Relaxed structures from a DFT study of a free-standing (100) film of 6 cation layers cut from brookite (Pbca) TiO2; indexed on a 9.2 × 5.4 × 5.1 Å cell, with 1 H2O taken up on each face per 28 Å² cell

They can include metastable forms, forms that only their symmetry keeps from distorting, and reference structures, such as a clean host or a free molecule. Many lattices were held, and may come from another functional. Learned potentials proposed many of the starting structures, and made any amorphous part.

A film (4 H, 26 O and 12 Ti atoms), relaxed in r2SCAN+rVV10:
42
Lattice="5.1229 0 0 0 5.4414 0 0 0 28.5" pbc="T T F"
H 1.156 3.117 6.996
O 0.233 3.384 7.158
H 0.197 4.363 7.294
O 2.789 1.952 7.549
O 0.277 0.665 7.609
Ti 4.343 2.026 8.438
Ti 1.77 0.776 8.661
O 3.563 0.817 9.649
O 0.967 1.938 9.698
O 4.2 3.535 9.734
O 1.662 4.612 9.71
Ti 3.26 4.831 10.809
Ti 0.661 3.36 10.91
O 2.363 3.336 11.798
O 4.937 4.857 11.786
O 2.374 0.603 12.139
O 4.936 2.14 12.156
Ti 0.736 0.565 13.097
Ti 3.264 2.157 13.058
O 4.172 0.809 14.167
O 1.615 1.912 14.169
O 3.502 3.529 14.332
O 0.945 4.632 14.334
Ti 1.854 3.283 15.443
Ti 4.382 4.875 15.403
O 0.182 3.301 16.345
O 2.744 4.838 16.362
O 0.18 0.584 16.715
O 2.754 2.105 16.703
Ti 4.457 2.081 17.592
Ti 1.858 0.609 17.691
O 3.455 0.829 18.791
O 0.917 1.906 18.766
O 4.15 3.503 18.803
O 1.554 4.624 18.852
Ti 3.347 4.665 19.84
Ti 0.774 3.415 20.063
O 4.84 4.776 20.891
O 2.328 3.489 20.952
H 4.921 1.078 21.205
O 4.884 2.057 21.341
H 3.962 2.324 21.504

A film (4 H, 26 O and 12 Ti atoms), relaxed in r2SCAN+rVV10:
42
Lattice="5.1229 0 0 0 5.4414 0 0 0 29" pbc="T T F"
H 0.585 3.1 6.982
O 0.053 3.416 7.721
H 0.003 5.127 7.876
O 2.828 1.847 8.034
O 0.301 0.617 8.054
Ti 4.367 2.197 8.892
Ti 1.845 0.778 9.199
O 0.961 1.962 10.147
O 3.575 0.798 10.153
O 4.167 3.516 10.263
O 1.649 4.627 10.252
Ti 3.262 4.873 11.327
Ti 0.675 3.35 11.428
O 2.351 3.312 12.316
O 4.94 4.836 12.306
O 2.374 0.591 12.659
O 4.934 2.119 12.662
Ti 0.728 0.555 13.618
Ti 3.264 2.16 13.569
O 4.172 0.799 14.683
O 1.615 1.901 14.685
O 3.502 3.52 14.845
O 0.944 4.622 14.853
Ti 4.38 4.868 15.921
Ti 1.85 3.27 15.958
O 0.179 3.289 16.86
O 2.742 4.827 16.878
O 0.178 0.573 17.231
O 2.752 2.094 17.218
Ti 4.454 2.07 18.107
Ti 1.857 0.598 18.205
O 3.452 0.818 19.306
O 0.914 1.895 19.281
O 4.147 3.493 19.316
O 1.55 4.613 19.365
Ti 3.344 4.654 20.354
Ti 0.771 3.403 20.575
O 4.837 4.764 21.405
O 2.325 3.476 21.464
H 4.918 1.066 21.719
O 4.881 2.045 21.855
H 3.959 2.312 22.018

A film (4 H, 26 O and 12 Ti atoms), relaxed in r2SCAN+rVV10:
42
Lattice="5.1229 0 0 0 5.4414 0 0 0 28.8" pbc="T T F"
H 3.721 5.044 6.979
O 2.798 4.777 7.139
H 2.761 3.798 7.275
O 0.232 0.766 7.531
O 2.843 2.053 7.59
Ti 1.785 0.692 8.421
Ti 4.335 1.944 8.642
O 1.007 1.903 9.631
O 3.533 0.782 9.681
O 4.228 3.549 9.693
O 1.643 4.626 9.717
Ti 0.701 3.328 10.792
Ti 3.226 4.802 10.893
O 2.38 3.304 11.768
O 4.928 4.824 11.781
O 2.379 0.578 12.14
O 4.94 2.116 12.122
Ti 0.708 0.56 13.043
Ti 3.301 2.158 13.081
O 1.615 1.91 14.15
O 4.18 0.809 14.156
O 3.51 3.528 14.32
O 0.944 4.631 14.317
Ti 1.83 3.285 15.386
Ti 4.419 4.89 15.435
O 0.186 3.324 16.35
O 2.749 4.85 16.339
O 0.209 0.603 16.688
O 2.745 2.126 16.699
Ti 1.888 0.641 17.577
Ti 4.421 2.156 17.683
O 3.518 0.799 18.739
O 0.915 1.914 18.753
O 1.606 4.683 18.849
O 4.105 3.513 18.876
Ti 0.719 3.513 19.803
Ti 3.318 4.926 20.124
O 2.256 3.328 20.949
O 4.881 4.632 20.956
H 2.547 2.398 21.127
O 2.457 0.654 21.292
H 1.703 0.368 21.821
